Computed properties of BaYO6I (P312)

This crystal was built from BaLuO6I (P312; itself a constructed crystal) by replacing Lu by Gd, then replacing Gd by Y.

How was it computed?
The geometry is from PBEsol (VASP, 520 eV cutoff) under symmetry constraints. Single-point runs followed with the hybrid HSE06 (VASP) and r2SCAN+SOC (VASP).

Computing times, on virtual CPUs of a shared Intel Xeon server
Method | k-points | One run
PBEsol (VASP) | 5×5×4 | 49 s on 4 CPUs
r2SCAN (VASP) | 5×5×4 | 63 s on 8 CPUs
r2SCAN+SOC (VASP) | 5×5×4 | 3.3 min on 8 CPUs
LC-ωPBE (VASP) | 3×3×3 | 6.1 min on 8 CPUs
HSE06 (VASP) | 3×3×3 | 5.8 min on 8 CPUs
One run is the wall time to compute the 9-atom cell from scratch, at fixed geometry with those k-points, plus any analysis of its bands, orbitals and charges, which differs between methods.

The formation energy's elemental references include the I2 molecule.

Where are the atoms?
The crystal is trigonal (P312). Its primitive cell in POSCAR format:
BaYO6I
1.0
5.6116 0 0
-2.8058 4.8598 0
0 0 5.4768
O I Ba Y
6 1 1 1
Direct
0.3995 0.0463 0.6981
0.9537 0.3531 0.6981
0.6469 0.6005 0.6981
0.9537 0.6005 0.3019
0.6469 0.0463 0.3019
0.3995 0.3531 0.3019
0.6667 0.3333 0.5
0 0 0
0.3333 0.6667 0.5

Ba has 6 O at 2.69 Å; Y has 6 O at 2.25 Å; I has 6 O at 1.90 Å.

What is known of its stability?
At 0 K, r2SCAN in the program VASP finds no imaginary vibration at the zone centre.

What does the calculation predict?
Band gap (eV): PBEsol gives 2.30, HSE06 gives 4.02, r2SCAN+SOC gives 2.89
Formation energy (eV/atom): PBEsol gives −2.074
Volume per atom (Å³): PBEsol gives 16.60
Harmonic-mean electron mass (m_e): PBEsol gives 0.607, r2SCAN+SOC gives 0.624
Harmonic-mean hole mass (m_e): PBEsol gives 1.45, r2SCAN+SOC gives 1.49

In PBEsol the gap is direct; the valence edge is mainly O p; the conduction edge is mainly O p and I s. LC-ωPBE typically makes a semiconductor's gap 4.5 eV too wide. The hybrid LC-ωPBE in the program VASP disagrees on the band gap, giving 9.53 eV.